Relaxed surfaces of Ba2NbHfC2NO (Pmma)

Miller indices refer to the conventional cell with roughly a = 6.0 Å, b = 6.0 Å, c = 8.2 Å. A slab's termination, or an adsorbate's site, needn't be the most stable one. Unless it was free, the lattice is the bulk crystal's, which may come from another functional.

A (001) slab with Ba4O2 beyond the crystal's formula (8 Ba, 4 C, 2 Hf, 2 N, 2 Nb and 4 O atoms), relaxed in r2SCAN:
22
Lattice="5.9236 0 0 0 5.925 0 0 0 26.5842" pbc="T T F"
Ba 1.352 2.975 7.923
Ba 4.502 5.765 7.959
O 4.898 3.342 8.158
O 1.5 2.931 10.599
Ba 4.449 2.936 10.612
Ba 1.489 5.895 10.687
N 4.441 5.906 10.694
Hf 1.485 2.931 12.644
Nb 4.444 5.897 12.626
C 0 1.419 13.292
C 2.962 1.416 13.292
C 0 4.441 13.292
C 2.962 4.445 13.292
Hf 4.439 2.931 13.94
Nb 1.48 5.897 13.959
N 1.483 5.906 15.89
Ba 4.435 5.895 15.898
Ba 1.474 2.936 15.973
O 4.424 2.931 15.985
O 1.026 3.342 18.426
Ba 1.421 5.765 18.625
Ba 4.571 2.975 18.661

A (001) slab with Ba6O4 beyond the crystal's formula (14 Ba, 8 C, 4 Hf, 4 N, 4 Nb and 8 O atoms), relaxed in r2SCAN:
42
Lattice="8.3782 0 0 0.002 8.3782 0 0 0 26.5842" pbc="T T F"
Ba 3.185 0.977 7.863
Ba 7.403 5.194 7.863
Ba 3.128 5.251 7.905
O 0.967 4.049 8.175
O 4.331 7.413 8.175
Ba 0.994 3.143 10.507
Ba 5.237 7.385 10.507
O 3.135 1.111 10.578
O 7.269 5.243 10.578
Ba 0.997 7.383 10.632
Ba 5.289 3.09 10.652
N 3.207 5.173 10.677
N 7.321 1.057 10.831
Hf 3.146 1.064 12.63
Nb 3.159 5.22 12.577
Hf 7.315 5.232 12.63
Nb 7.325 1.054 12.692
C 1.073 5.239 13.211
C 3.141 7.306 13.211
C 1.039 1.039 13.292
C 3.169 3.169 13.292
C 5.211 5.21 13.292
C 7.341 7.339 13.292
C 5.24 1.072 13.374
C 7.307 3.139 13.374
Nb 1.056 7.324 13.892
Hf 1.065 3.146 13.954
Nb 5.221 3.158 14.008
Hf 5.234 7.314 13.954
N 1.059 7.321 15.753
N 5.173 3.206 15.907
Ba 3.091 5.288 15.932
Ba 7.383 0.996 15.952
O 1.111 3.135 16.006
O 5.245 7.268 16.006
Ba 3.143 0.993 16.077
Ba 7.386 5.235 16.077
O 4.049 0.966 18.409
O 7.414 4.329 18.409
Ba 5.252 3.127 18.679
Ba 0.978 3.185 18.721
Ba 5.195 7.401 18.721

A (001) slab with Ba8N2O4 beyond the crystal's formula (16 Ba, 8 C, 4 Hf, 6 N, 4 Nb and 8 O atoms), relaxed in r2SCAN:
46
Lattice="8.3782 0 0 0.002 8.3782 0 0 0 26.8008" pbc="T T F"
Ba 3.035 0.791 7.979
Ba 7.589 5.343 7.979
Ba 2.948 5.432 8.022
Ba 7.489 0.89 8.059
O 0.889 3.555 8.218
N 0.953 7.427 8.163
O 4.825 7.49 8.218
O 3.149 1.078 10.714
Ba 5.238 3.141 10.75
Ba 1.056 3.159 10.668
O 7.301 5.23 10.714
Ba 5.221 7.323 10.668
N 7.314 1.065 10.799
N 3.162 5.217 10.818
Ba 1.042 7.338 10.786
Hf 3.14 1.05 12.744
Nb 7.327 1.052 12.725
Nb 3.147 5.233 12.732
Hf 7.329 5.239 12.744
C 1.023 1.023 13.4
C 5.256 1.07 13.391
C 7.309 3.123 13.391
C 3.166 3.165 13.4
C 5.215 5.213 13.4
C 1.071 5.256 13.41
C 3.124 7.308 13.41
C 7.357 7.355 13.4
Hf 1.051 3.14 14.057
Nb 5.233 3.146 14.069
Nb 1.053 7.327 14.076
Hf 5.24 7.328 14.057
Ba 7.338 1.04 16.015
N 5.218 3.161 15.983
N 1.067 7.313 16.002
Ba 3.159 1.055 16.133
O 1.079 3.148 16.087
Ba 3.143 5.237 16.051
Ba 7.325 5.219 16.133
O 5.232 7.3 16.087
O 3.555 0.888 18.583
N 7.428 0.951 18.637
O 7.492 4.823 18.583
Ba 0.891 7.489 18.742
Ba 5.433 2.946 18.779
Ba 0.792 3.035 18.821
Ba 5.345 7.587 18.821

A (001) slab (8 Ba, 8 C, 4 Hf, 4 N, 4 Nb and 4 O atoms), relaxed in r2SCAN:
32
Lattice="5.9236 0 0 0 5.925 0 0 0 29.2843" pbc="T T F"
Ba 4.443 2.963 7.845
Ba 1.481 0 7.884
O 1.481 2.963 7.956
N 4.443 0 8.061
Nb 4.443 0 9.948
Hf 1.481 2.963 9.947
C 0.001 1.454 10.608
C 2.961 1.454 10.608
C 0.001 4.471 10.608
C 2.961 4.471 10.608
Nb 1.481 0 11.262
Hf 4.443 2.963 11.257
N 1.481 0 13.181
Ba 4.443 0 13.303
Ba 1.481 2.963 13.308
O 4.443 2.963 13.288
Ba 1.481 0 15.981
O 1.481 2.963 15.996
Ba 4.443 2.963 15.976
N 4.443 0 16.103
Nb 4.443 0 18.022
Hf 1.481 2.963 18.028
C 2.963 1.454 18.676
C 5.923 1.454 18.676
C 2.963 4.471 18.676
C 5.923 4.471 18.676
Nb 1.481 0 19.337
Hf 4.443 2.963 19.337
N 1.481 0 21.223
O 4.443 2.963 21.328
Ba 4.443 0 21.4
Ba 1.481 2.963 21.439

A (001) slab with Ba6O2 beyond the crystal's formula (14 Ba, 8 C, 4 Hf, 4 N, 4 Nb and 6 O atoms), relaxed in r2SCAN:
40
Lattice="8.3782 0 0 0.002 8.3782 0 0 0 26.5842" pbc="T T F"
Ba 7.027 0.603 7.887
Ba 3.588 5.54 7.887
Ba 3.189 1 7.998
O 4.93 7.639 8.152
Ba 0.922 3.268 10.518
O 3.148 1.042 10.552
Ba 5.322 3.215 10.642
Ba 0.976 7.246 10.642
N 7.298 1.007 10.667
N 3.183 5.269 10.667
Ba 5.287 7.283 10.7
O 7.327 5.241 10.775
Hf 3.147 1.043 12.576
Nb 7.321 1.035 12.615
Nb 3.156 5.246 12.615
Hf 7.322 5.247 12.749
C 1.028 1.007 13.22
C 3.183 3.161 13.22
C 5.251 1.062 13.292
C 7.291 3.102 13.292
C 1.089 5.277 13.292
C 3.129 7.317 13.292
C 5.197 5.217 13.364
C 7.352 7.371 13.364
Hf 1.059 3.131 13.835
Nb 5.225 3.132 13.969
Nb 1.059 7.343 13.969
Hf 5.234 7.336 14.008
O 1.053 3.137 15.81
Ba 3.094 1.096 15.884
Ba 7.405 1.132 15.942
N 5.197 3.109 15.917
Ba 3.058 5.163 15.942
N 1.082 7.371 15.917
O 5.232 7.337 16.032
Ba 7.458 5.11 16.067
O 3.45 0.739 18.432
Ba 5.191 7.378 18.586
Ba 4.793 2.838 18.698
Ba 1.353 7.775 18.698

A (001) slab with Ba4O2 beyond the crystal's formula (20 Ba, 16 C, 8 Hf, 8 N, 8 Nb and 10 O atoms), relaxed in r2SCAN:
70
Lattice="5.925 0 0 0 11.8472 0 0 0 34.659" pbc="T T F"
Ba 2.963 10.221 7.865
Ba 0 7.411 7.999
O 2.963 7.959 8.131
Ba 2.963 7.214 10.511
O 2.963 10.568 10.531
Ba 2.963 1.599 10.553
Ba 0 4.289 10.598
N 0 7.293 10.605
Ba 0 10.536 10.617
O 2.963 4.327 10.718
N 0 1.51 10.836
Nb 0 7.38 12.554
Hf 2.963 10.382 12.565
Nb 0 1.482 12.715
Hf 2.963 4.421 12.7
C 1.449 8.878 13.177
C 4.476 8.878 13.177
C 1.444 5.926 13.29
C 4.481 5.926 13.29
C 1.46 11.824 13.316
C 4.465 11.824 13.316
C 1.455 2.954 13.377
C 4.47 2.954 13.377
Hf 2.963 7.42 13.888
Nb 0 10.339 13.919
Hf 2.963 1.456 13.98
Nb 0 4.452 13.979
N 0 10.302 15.837
N 0 4.48 15.897
O 2.963 7.456 15.925
O 2.963 1.433 16.008
Ba 0 1.464 16.007
Ba 2.963 4.458 16.001
Ba 0 7.41 15.978
Ba 2.963 10.348 15.99
Ba 2.963 1.465 18.658
Ba 0 4.46 18.651
O 2.963 4.49 18.651
Ba 2.963 7.423 18.669
O 2.963 10.315 18.734
Ba 0 10.361 18.681
N 0 1.443 18.762
N 0 7.469 18.822
Nb 0 1.471 20.68
Hf 2.963 4.468 20.679
Nb 0 7.432 20.74
Hf 2.963 10.351 20.771
C 1.455 2.969 21.282
C 4.47 2.969 21.282
C 1.46 5.946 21.343
C 4.465 5.946 21.343
C 1.444 11.844 21.369
C 4.481 11.844 21.369
C 1.449 8.893 21.482
C 4.476 8.893 21.482
Nb 0 4.442 21.944
Hf 2.963 1.503 21.959
Hf 2.963 7.389 22.094
Nb 0 10.391 22.105
N 0 4.414 23.823
O 2.963 1.597 23.941
Ba 0 7.235 24.042
Ba 0 1.634 24.061
Ba 2.963 4.324 24.106
O 2.963 7.203 24.128
N 0 10.478 24.054
Ba 2.963 10.556 24.148
O 2.963 9.812 26.528
Ba 0 10.36 26.66
Ba 2.963 7.55 26.794

A (001) slab with Ba4O2 beyond the crystal's formula (20 Ba, 16 C, 8 Hf, 8 N, 8 Nb and 10 O atoms), relaxed in r2SCAN:
70
Lattice="8.3782 0 0 0.002 8.3782 0 0 0 34.659" pbc="T T F"
Ba 6.85 0.565 7.752
Ba 3.626 5.718 7.752
O 5.238 7.331 8.127
Ba 1.047 3.143 10.466
Ba 5.237 3.142 10.585
Ba 1.049 7.331 10.585
N 7.324 1.039 10.66
O 3.086 1.104 10.704
N 3.151 5.244 10.66
O 7.389 5.18 10.705
Ba 5.238 7.331 10.658
Nb 7.335 1.051 12.605
Nb 3.14 5.233 12.605
Hf 3.129 1.061 12.658
Hf 7.346 5.223 12.658
C 1.013 1.028 13.304
C 5.265 1.07 13.286
C 7.313 3.107 13.304
C 3.162 3.176 13.304
C 5.209 5.213 13.287
C 1.083 5.255 13.304
C 3.121 7.302 13.286
C 7.356 7.359 13.287
Hf 1.048 3.142 13.943
Hf 5.238 7.331 13.94
Nb 5.237 3.142 13.951
Nb 1.049 7.331 13.951
N 5.237 3.141 15.869
N 1.05 7.331 15.869
Ba 3.141 1.048 16.003
Ba 7.333 1.049 15.987
O 1.049 3.141 15.977
Ba 3.141 5.234 15.987
Ba 7.333 5.236 16.001
O 5.238 7.331 15.969
O 3.142 1.047 18.69
Ba 1.047 3.143 18.658
Ba 5.239 3.144 18.672
O 7.332 5.237 18.682
Ba 1.047 7.329 18.672
Ba 5.239 7.33 18.656
N 7.331 1.047 18.79
N 3.143 5.237 18.79
Hf 3.142 1.047 20.719
Nb 7.331 1.047 20.708
Nb 3.143 5.237 20.708
Hf 7.332 5.237 20.716
C 1.025 1.019 21.372
C 5.26 1.076 21.373
C 7.297 3.123 21.355
C 3.171 3.165 21.372
C 5.219 5.202 21.355
C 1.067 5.271 21.355
C 3.115 7.308 21.373
C 7.367 7.35 21.355
Hf 1.035 3.155 22.001
Hf 5.251 7.318 22.001
Nb 5.241 3.146 22.054
Nb 1.045 7.327 22.054
Ba 3.142 1.047 24.001
N 5.229 3.135 23.999
O 0.991 3.199 23.954
N 1.056 7.339 23.999
O 5.295 7.275 23.955
Ba 7.331 1.047 24.074
Ba 3.143 5.237 24.074
Ba 7.333 5.236 24.193
O 3.142 1.047 26.532
Ba 4.754 2.66 26.907
Ba 1.531 7.814 26.907
